Relaxed structures from a DFT study of Pt(MeCp)Me3 adsorbed on AlN(0001), with NH2 on three in four of the top Al atoms and NH3 on the rest

They can include metastable forms and reference structures, such as a clean host or a free molecule. Learned potentials proposed many of the starting structures, and made any amorphous part.

A slab (Al48C9H52N60Pt), relaxed in r2SCAN+rVV10 with the first 57 atoms held:
170
Lattice="10.7517 0 0 -5.3759 9.3113 0 0 0 33" pbc="T T F"
H 1.787 0.009 5
H -0.886 1.552 5
H 1.786 3.095 5
H 7.163 3.113 5
H 4.49 4.656 5
H 1.787 6.216 5
H 7.163 6.199 5
H -0.885 7.759 5
H 1.787 9.303 5
N 7.169 0.002 6.022
N 4.48 1.552 6.023
N 9.854 1.552 6.022
N 1.793 3.106 6.022
N 7.169 3.103 6.022
N -0.896 4.656 6.023
N 4.478 4.656 6.022
N -3.583 6.209 6.023
N 1.793 6.206 6.022
N -0.897 7.76 6.023
N 4.48 7.759 6.023
N -3.583 9.31 6.023
Al 3.621 0.063 6.587
Al 0.896 1.552 6.617
Al 6.199 1.552 6.587
Al 3.62 3.041 6.587
Al -1.755 3.167 6.587
Al 0.823 4.656 6.587
Al 6.272 4.656 6.617
Al -1.755 6.144 6.587
Al 3.62 6.271 6.587
Al 0.896 7.76 6.617
Al 6.199 7.759 6.587
Al 3.621 9.248 6.587
N 3.584 0 8.482
N 8.96 0 8.482
N 0.896 1.552 8.482
N 6.272 1.552 8.482
N -1.792 3.104 8.482
N 3.584 3.104 8.482
N 0.896 4.656 8.482
N 6.272 4.656 8.482
N -1.792 6.207 8.482
N 3.584 6.207 8.482
N -4.48 7.759 8.482
N 0.896 7.759 8.482
Al 1.792 0 9.07
Al 7.168 0 9.07
Al -0.896 1.552 9.07
Al 4.48 1.552 9.07
Al 1.792 3.104 9.07
Al 7.168 3.104 9.07
Al -0.896 4.656 9.07
Al 4.48 4.656 9.07
Al -3.584 6.207 9.07
Al 1.792 6.207 9.07
Al -0.896 7.759 9.07
Al 4.48 7.759 9.07
N 1.79 0.007 10.945
N 7.162 6.203 10.946
N -0.889 7.757 10.946
N -0.892 1.549 10.952
N 4.481 1.554 10.958
N 1.787 3.103 10.951
N 7.169 3.108 10.952
N -0.894 4.654 10.957
N 4.483 4.652 10.951
N 1.794 6.212 10.951
N 4.478 7.759 10.958
N 1.788 9.31 10.951
Al 8.953 0.003 11.568
Al 0.896 1.554 11.583
Al 6.278 1.556 11.567
Al 3.576 3.107 11.567
Al 8.961 3.097 11.568
Al 0.903 4.661 11.568
Al 6.271 4.654 11.581
Al -1.797 6.211 11.551
Al 3.586 6.199 11.567
Al -4.474 7.763 11.552
Al 0.899 7.76 11.581
Al -1.793 9.305 11.552
N -1.803 6.211 13.425
N -4.471 7.769 13.427
N -1.79 9.299 13.427
N 0.897 1.554 13.463
N 6.274 1.564 13.452
N -1.783 3.096 13.452
N 3.565 3.1 13.452
N 0.902 4.675 13.453
N 6.27 4.655 13.459
N 3.598 6.193 13.453
N 0.899 7.759 13.46
N 3.572 9.307 13.453
Al 4.473 1.544 13.969
Al -0.899 4.664 13.973
Al 4.489 7.758 13.971
Al 1.801 0.005 14.065
Al 7.154 0.005 14.092
Al 9.859 1.538 14.091
Al 1.77 3.111 14.088
Al 7.178 3.114 14.086
Al 4.487 4.632 14.085
Al 1.81 6.225 14.085
Al 7.16 6.215 14.056
Al -0.895 7.75 14.056
N 1.876 0.088 15.929
N 7 0.052 15.937
N 9.891 1.38 15.932
N 4.424 1.472 15.902
N 1.591 3.164 15.929
N 7.299 3.218 15.931
N 4.54 4.441 15.929
N -0.942 4.755 15.902
N 7.052 6.225 15.919
N 1.95 6.364 15.925
N -0.877 7.652 15.919
N 4.584 7.752 15.904
H 1.034 0.567 16.246
H 5.216 0.893 16.21
H 3.524 1.029 16.182
H -1.834 4.361 16.224
H 7.089 5.246 16.206
H -0.884 5.757 16.178
H 5.415 7.19 16.182
H -0.044 8.137 16.249
H 4.697 8.726 16.212
H 4.516 2.426 16.264
H -0.17 4.21 16.293
H 3.712 7.363 16.274
H -1.64 8.172 16.337
H 7.19 0.907 16.437
H 9.064 1.091 16.432
H 7.968 2.628 16.403
H 1.774 4.035 16.407
H 3.679 4.201 16.4
H 2.601 5.751 16.396
H -2.889 6.64 16.367
H -3.546 8.499 16.394
H -0.355 2.071 16.471
H 1.886 2.396 16.516
H 6.444 3.288 16.468
H 5.058 5.095 16.5
H 1.136 6.474 16.515
H 1.96 8.566 16.462
H -1.675 3.03 18.302
H -0.204 6.378 18.31
H 7.038 5.594 18.423
H -2.054 7.879 18.464
H 0.076 3.146 18.596
H 0.941 5.061 18.676
C -0.907 3.128 19.072
C 0.24 5.778 19.108
C 7.367 5.599 19.453
C -2.404 8.004 19.489
H -3.283 8.654 19.46
H -0.957 2.267 19.741
H 0.787 6.432 19.792
Pt -1.286 4.851 20.132
C -2.744 6.693 20.108
H -1.624 8.517 20.053
H 6.729 3.595 20.229
C 7.185 4.556 20.417
H 1.083 3.829 20.767
C 0.232 4.174 21.354
C -2.512 6.314 21.461
C 7.717 4.992 21.652
H -0.141 3.347 21.96
H 0.555 4.988 22.005
H -2.055 6.936 22.216
H 7.735 4.429 22.571

A slab (Al48C9H52N60Pt), relaxed in r2SCAN+rVV10 with the first 57 atoms held:
170
Lattice="10.7517 0 0 -5.3759 9.3113 0 0 0 33" pbc="T T F"
H 1.787 0.009 5
H -0.886 1.552 5
H 1.786 3.095 5
H 7.163 3.113 5
H 4.49 4.656 5
H 1.787 6.216 5
H 7.163 6.199 5
H -0.885 7.759 5
H 1.787 9.303 5
N 7.169 0.002 6.022
N 4.48 1.552 6.023
N 9.854 1.552 6.022
N 1.793 3.106 6.022
N 7.169 3.103 6.022
N -0.896 4.656 6.023
N 4.478 4.656 6.022
N -3.583 6.209 6.023
N 1.793 6.206 6.022
N -0.897 7.76 6.023
N 4.48 7.759 6.023
N -3.583 9.31 6.023
Al 3.621 0.063 6.587
Al 0.896 1.552 6.617
Al 6.199 1.552 6.587
Al 3.62 3.041 6.587
Al -1.755 3.167 6.587
Al 0.823 4.656 6.587
Al 6.272 4.656 6.617
Al -1.755 6.144 6.587
Al 3.62 6.271 6.587
Al 0.896 7.76 6.617
Al 6.199 7.759 6.587
Al 3.621 9.248 6.587
N 3.584 0 8.482
N 8.96 0 8.482
N 0.896 1.552 8.482
N 6.272 1.552 8.482
N -1.792 3.104 8.482
N 3.584 3.104 8.482
N 0.896 4.656 8.482
N 6.272 4.656 8.482
N -1.792 6.207 8.482
N 3.584 6.207 8.482
N -4.48 7.759 8.482
N 0.896 7.759 8.482
Al 1.792 0 9.07
Al 7.168 0 9.07
Al -0.896 1.552 9.07
Al 4.48 1.552 9.07
Al 1.792 3.104 9.07
Al 7.168 3.104 9.07
Al -0.896 4.656 9.07
Al 4.48 4.656 9.07
Al -3.584 6.207 9.07
Al 1.792 6.207 9.07
Al -0.896 7.759 9.07
Al 4.48 7.759 9.07
N 1.791 0.007 10.946
N 7.162 6.203 10.946
N -0.889 7.756 10.946
N -0.892 1.549 10.951
N 4.481 1.554 10.958
N 1.787 3.103 10.951
N 7.169 3.108 10.952
N -0.895 4.654 10.958
N 4.484 4.651 10.951
N 1.794 6.213 10.95
N 4.478 7.759 10.958
N 1.788 9.31 10.951
Al 8.953 0.004 11.566
Al 0.895 1.554 11.582
Al 6.279 1.556 11.567
Al 3.576 3.107 11.566
Al 8.96 3.096 11.567
Al 0.903 4.662 11.566
Al 6.271 4.654 11.583
Al -1.798 6.211 11.553
Al 3.585 6.198 11.566
Al -4.473 7.762 11.552
Al 0.898 7.759 11.583
Al -1.791 9.304 11.552
N -1.806 6.211 13.428
N -4.47 7.769 13.428
N -1.788 9.298 13.426
N 3.572 9.309 13.45
N 0.896 1.554 13.46
N 6.277 1.564 13.452
N -1.783 3.094 13.452
N 3.565 3.099 13.451
N 0.902 4.675 13.451
N 6.271 4.654 13.462
N 3.598 6.191 13.451
N 0.899 7.759 13.462
Al 4.476 1.544 13.968
Al -0.899 4.664 13.969
Al 4.487 7.758 13.963
Al 1.804 0.005 14.058
Al 7.155 0.005 14.091
Al 9.859 1.537 14.089
Al 1.768 3.111 14.085
Al 7.18 3.113 14.091
Al 4.486 4.631 14.085
Al 1.81 6.224 14.087
Al 7.159 6.214 14.064
Al -0.897 7.748 14.062
N 1.875 0.116 15.919
N 7.012 0.054 15.935
N 9.893 1.372 15.935
N 4.422 1.468 15.897
N 1.578 3.161 15.927
N 7.297 3.22 15.936
N 4.532 4.436 15.928
N -0.934 4.742 15.896
N 7.023 6.226 15.927
N 1.955 6.359 15.93
N -0.828 7.621 15.914
N 4.574 7.744 15.892
H 0.994 0.532 16.223
H 5.199 0.878 16.218
H 3.513 1.034 16.164
H -1.833 4.362 16.215
H 7.062 5.255 16.238
H -0.852 5.746 16.17
H 5.41 7.176 16.151
H -0.017 8.145 16.238
H 4.684 8.716 16.209
H 4.52 2.417 16.268
H -0.164 4.181 16.268
H 3.702 7.348 16.256
H 7.162 0.917 16.436
H 9.05 1.095 16.416
H 7.958 2.639 16.429
H 1.784 4.024 16.411
H 3.672 4.182 16.394
H 2.595 5.737 16.404
H -2.965 6.669 16.424
H -3.455 8.544 16.412
H -0.359 2.073 16.468
H 1.885 2.381 16.491
H 6.438 3.306 16.465
H 5.041 5.091 16.507
H 1.128 6.481 16.501
H -1.593 7.999 16.457
H 1.973 8.578 16.473
H 6.092 7.75 18.224
H 3.847 0.081 18.337
H 1.65 1.077 18.369
H -2.071 5.705 18.394
H -0.445 6.353 18.7
H -0.105 8.433 18.794
C -1.388 6.063 19.167
C -0.994 8.937 19.174
H 0.249 1.534 19.335
C -4.442 7.841 19.276
C 1.255 1.107 19.386
H 4.687 0.406 19.875
H -1.203 5.261 19.885
H 1.873 1.78 19.982
H 6.157 5.726 20
C -4.164 9.053 19.978
Pt -2.286 7.649 20.128
C 6.325 6.769 20.225
H 0.22 7.321 20.949
C -3.957 8.722 21.347
C -4.131 7.307 21.499
C -0.732 7.436 21.467
H 1.638 0.115 22.135
H -0.911 6.552 22.082
H -0.688 8.321 22.104
H 6.706 6.751 22.42

A slab (Al48C9H52N60Pt), relaxed in r2SCAN+rVV10 with the first 57 atoms held:
170
Lattice="10.7517 0 0 -5.3759 9.3113 0 0 0 33" pbc="T T F"
H 1.787 0.009 5
H -0.886 1.552 5
H 1.786 3.095 5
H 7.163 3.113 5
H 4.49 4.656 5
H 1.787 6.216 5
H 7.163 6.199 5
H -0.885 7.759 5
H 1.787 9.303 5
N 7.169 0.002 6.022
N 4.48 1.552 6.023
N 9.854 1.552 6.022
N 1.793 3.106 6.022
N 7.169 3.103 6.022
N -0.896 4.656 6.023
N 4.478 4.656 6.022
N -3.583 6.209 6.023
N 1.793 6.206 6.022
N -0.897 7.76 6.023
N 4.48 7.759 6.023
N -3.583 9.31 6.023
Al 3.621 0.063 6.587
Al 0.896 1.552 6.617
Al 6.199 1.552 6.587
Al 3.62 3.041 6.587
Al -1.755 3.167 6.587
Al 0.823 4.656 6.587
Al 6.272 4.656 6.617
Al -1.755 6.144 6.587
Al 3.62 6.271 6.587
Al 0.896 7.76 6.617
Al 6.199 7.759 6.587
Al 3.621 9.248 6.587
N 3.584 0 8.482
N 8.96 0 8.482
N 0.896 1.552 8.482
N 6.272 1.552 8.482
N -1.792 3.104 8.482
N 3.584 3.104 8.482
N 0.896 4.656 8.482
N 6.272 4.656 8.482
N -1.792 6.207 8.482
N 3.584 6.207 8.482
N -4.48 7.759 8.482
N 0.896 7.759 8.482
Al 1.792 0 9.07
Al 7.168 0 9.07
Al -0.896 1.552 9.07
Al 4.48 1.552 9.07
Al 1.792 3.104 9.07
Al 7.168 3.104 9.07
Al -0.896 4.656 9.07
Al 4.48 4.656 9.07
Al -3.584 6.207 9.07
Al 1.792 6.207 9.07
Al -0.896 7.759 9.07
Al 4.48 7.759 9.07
N 1.79 0.007 10.945
N 7.162 6.202 10.945
N -0.889 7.757 10.945
N -0.893 1.549 10.951
N 4.481 1.555 10.958
N 1.787 3.103 10.951
N 7.169 3.108 10.952
N -0.894 4.653 10.958
N 4.484 4.652 10.951
N 1.794 6.212 10.951
N 4.477 7.759 10.958
N 1.788 9.31 10.952
Al 8.953 0.003 11.567
Al 0.895 1.554 11.581
Al 6.278 1.556 11.568
Al 3.576 3.107 11.568
Al 8.959 3.096 11.568
Al 0.903 4.661 11.567
Al 6.271 4.654 11.584
Al -1.798 6.211 11.55
Al 3.585 6.198 11.568
Al -4.474 7.762 11.551
Al 0.899 7.759 11.582
Al -1.792 9.305 11.551
N -1.803 6.211 13.423
N -4.47 7.768 13.425
N -1.789 9.3 13.425
N 0.895 1.555 13.46
N 6.275 1.563 13.453
N -1.784 3.094 13.452
N 3.565 3.1 13.454
N 0.903 4.675 13.452
N 6.271 4.654 13.463
N 3.597 6.192 13.453
N 0.898 7.758 13.46
N 3.572 9.308 13.452
Al 4.475 1.545 13.969
Al -0.9 4.663 13.966
Al 4.489 7.758 13.967
Al 1.801 0.004 14.056
Al 7.154 0.004 14.089
Al 9.858 1.538 14.09
Al 1.768 3.111 14.086
Al 7.179 3.113 14.094
Al 4.487 4.633 14.09
Al 1.81 6.224 14.088
Al 7.162 6.214 14.061
Al -0.898 7.748 14.055
N 1.869 0.091 15.921
N 7 0.057 15.935
N 9.891 1.38 15.936
N 4.419 1.47 15.902
N 1.579 3.161 15.929
N 7.289 3.213 15.938
N 4.526 4.441 15.933
N -0.942 4.752 15.892
N 7.033 6.234 15.915
N 1.945 6.363 15.932
N -0.846 7.644 15.916
N 4.58 7.746 15.897
H 1.015 0.556 16.229
H 5.209 0.892 16.216
H 3.517 1.024 16.169
H -1.843 4.376 16.214
H 7.036 5.271 16.247
H -0.866 5.754 16.164
H 5.417 7.178 16.159
H -0.027 8.175 16.21
H 4.692 8.716 16.216
H 4.507 2.422 16.27
H -0.174 4.194 16.274
H 3.712 7.349 16.268
H 7.174 0.928 16.414
H 9.05 1.104 16.421
H 7.957 2.655 16.447
H 1.775 4.03 16.405
H 3.665 4.181 16.394
H 2.586 5.749 16.413
H -2.967 6.667 16.437
H -1.621 8.09 16.392
H -3.55 8.496 16.373
H -0.361 2.083 16.465
H 1.881 2.392 16.511
H 6.436 3.322 16.472
H 5.029 5.091 16.524
H 1.12 6.493 16.503
H 1.983 8.588 16.47
H 2.662 0.2 18.272
H -1.433 6.288 18.279
H 5.774 6.972 18.404
H -0.149 8.281 18.442
H -2.55 4.96 18.668
H 6.142 5.33 18.966
C -1.932 5.754 19.091
H 5.746 0.396 19.337
C 6.009 6.366 19.28
C -2.648 9.268 19.323
C -0.106 8.727 19.437
H -1.181 5.308 19.747
H 0.636 0.29 20.046
H 5.188 6.418 19.999
C -1.467 8.873 20.027
H 0.533 8.106 20.066
Pt -3.039 7.124 20.155
C 1.659 0.025 20.271
H 7.283 4.63 20.96
C -1.819 8.68 21.39
C 7.451 5.57 21.484
C -3.214 8.976 21.543
H -2.405 5.479 22.101
H 6.59 5.782 22.12
H -1.14 8.385 22.175
H -3.777 8.934 22.463

A slab (Al48C9H52N60Pt), relaxed in r2SCAN+rVV10 with the first 57 atoms held:
170
Lattice="10.7517 0 0 -5.3759 9.3113 0 0 0 33" pbc="T T F"
H 1.787 0.009 5
H -0.886 1.552 5
H 1.786 3.095 5
H 7.163 3.113 5
H 4.49 4.656 5
H 1.787 6.216 5
H 7.163 6.199 5
H -0.885 7.759 5
H 1.787 9.303 5
N 7.169 0.002 6.022
N 4.48 1.552 6.023
N 9.854 1.552 6.022
N 1.793 3.106 6.022
N 7.169 3.103 6.022
N -0.896 4.656 6.023
N 4.478 4.656 6.022
N -3.583 6.209 6.023
N 1.793 6.206 6.022
N -0.897 7.76 6.023
N 4.48 7.759 6.023
N -3.583 9.31 6.023
Al 3.621 0.063 6.587
Al 0.896 1.552 6.617
Al 6.199 1.552 6.587
Al 3.62 3.041 6.587
Al -1.755 3.167 6.587
Al 0.823 4.656 6.587
Al 6.272 4.656 6.617
Al -1.755 6.144 6.587
Al 3.62 6.271 6.587
Al 0.896 7.76 6.617
Al 6.199 7.759 6.587
Al 3.621 9.248 6.587
N 3.584 0 8.482
N 8.96 0 8.482
N 0.896 1.552 8.482
N 6.272 1.552 8.482
N -1.792 3.104 8.482
N 3.584 3.104 8.482
N 0.896 4.656 8.482
N 6.272 4.656 8.482
N -1.792 6.207 8.482
N 3.584 6.207 8.482
N -4.48 7.759 8.482
N 0.896 7.759 8.482
Al 1.792 0 9.07
Al 7.168 0 9.07
Al -0.896 1.552 9.07
Al 4.48 1.552 9.07
Al 1.792 3.104 9.07
Al 7.168 3.104 9.07
Al -0.896 4.656 9.07
Al 4.48 4.656 9.07
Al -3.584 6.207 9.07
Al 1.792 6.207 9.07
Al -0.896 7.759 9.07
Al 4.48 7.759 9.07
N 1.791 0.008 10.945
N 7.163 6.204 10.945
N -0.888 7.757 10.945
N -0.892 1.548 10.952
N 4.481 1.554 10.958
N 1.787 3.103 10.951
N 7.17 3.107 10.951
N -0.894 4.654 10.958
N 4.483 4.652 10.951
N 1.794 6.212 10.951
N 4.477 7.759 10.958
N 1.788 9.309 10.952
Al 8.953 0.003 11.569
Al 0.895 1.554 11.583
Al 6.279 1.555 11.567
Al 3.575 3.106 11.566
Al 8.961 3.096 11.567
Al 0.903 4.661 11.567
Al 6.272 4.654 11.579
Al -1.796 6.212 11.552
Al 3.585 6.199 11.567
Al -4.474 7.763 11.552
Al 0.898 7.759 11.584
Al -1.792 9.303 11.552
N 3.565 3.098 13.45
N -1.802 6.212 13.426
N -4.471 7.769 13.425
N -1.79 9.297 13.426
N 0.895 1.555 13.462
N 6.275 1.563 13.452
N -1.782 3.096 13.452
N 0.903 4.674 13.452
N 6.273 4.654 13.457
N 3.598 6.192 13.453
N 0.898 7.758 13.464
N 3.572 9.308 13.454
Al 4.473 1.542 13.966
Al -0.898 4.665 13.97
Al 4.489 7.758 13.972
Al 1.8 0.005 14.062
Al 7.155 0.004 14.093
Al 9.859 1.538 14.093
Al 1.769 3.111 14.088
Al 7.18 3.113 14.085
Al 4.489 4.631 14.078
Al 1.81 6.223 14.089
Al 7.161 6.216 14.055
Al -0.897 7.749 14.065
N 1.88 0.104 15.921
N 7.002 0.053 15.939
N 9.888 1.388 15.937
N 4.415 1.468 15.895
N 1.586 3.17 15.93
N 7.297 3.22 15.933
N 4.541 4.432 15.921
N -0.941 4.746 15.903
N 7.041 6.227 15.914
N 1.935 6.36 15.929
N -0.858 7.638 15.927
N 4.585 7.744 15.9
H 1.031 0.564 16.248
H 5.206 0.895 16.215
H 3.511 1.023 16.167
H -1.839 4.351 16.209
H 7.054 5.253 16.213
H -0.875 5.749 16.178
H 5.418 7.18 16.174
H -0.034 8.148 16.245
H 4.704 8.712 16.222
H 4.499 2.425 16.252
H -0.165 4.19 16.271
H 3.721 7.354 16.283
H 7.186 0.912 16.435
H 9.068 1.085 16.439
H 7.954 2.622 16.413
H 1.778 4.043 16.401
H 3.658 4.218 16.364
H 2.582 5.779 16.442
H -2.922 6.643 16.396
H -1.625 8.105 16.398
H -3.507 8.523 16.399
H -0.348 2.071 16.476
H 1.889 2.403 16.515
H 6.429 3.282 16.45
H 5.038 5.103 16.494
H 1.113 6.508 16.5
H 1.973 8.572 16.465
H 4.914 3.221 18.298
H 7.351 4.606 18.306
H -4.362 7.684 18.258
H 3.785 5.361 18.403
H 3.361 7.027 18.858
H 4.944 8.459 18.946
H 5.695 1.925 19.205
C 3.691 6.059 19.239
C 5.867 7.928 19.183
C 5.181 2.886 19.302
C 7.082 4.652 19.351
H -4.258 8.573 19.802
H 4.261 2.718 19.864
H 2.94 5.682 19.937
C 6.059 3.882 19.978
H -2.227 6.143 20.199
Pt 5.515 6.165 20.185
C -3.04 5.452 20.359
H 3.799 8.015 21.023
C 6.043 4.221 21.361
C 4.521 7.373 21.528
C 7.076 5.186 21.594
H 5.387 3.793 22.104
H 5.245 7.998 22.053
H 3.995 6.742 22.245
H 7.32 5.638 22.543

The free adsorbate (C9H16Pt), relaxed in r2SCAN+rVV10:
26
C9H16Pt
Pt 0.206 -0.462 0.086
C -0.994 1.036 1.402
C -1.262 1.37 0.043
C -0.936 2.662 -0.624
C -1.916 0.256 -0.557
C -2.075 -0.757 0.443
C -1.509 -0.278 1.646
H -0.519 1.681 2.125
H -0.794 2.529 -1.696
H -0.028 3.103 -0.211
H -1.749 3.379 -0.482
H -2.263 0.206 -1.578
H -2.534 -1.723 0.299
H -1.462 -0.814 2.582
C 1.708 0.443 -0.987
H 1.273 0.873 -1.892
H 2.49 -0.26 -1.272
H 2.149 1.236 -0.38
C 0.607 -2.125 -1.061
H 0.29 -1.939 -2.088
H 0.051 -2.972 -0.655
H 1.669 -2.367 -1.055
C 1.702 -1.175 1.307
H 1.429 -2.166 1.673
H 2.653 -1.242 0.779
H 1.813 -0.493 2.152
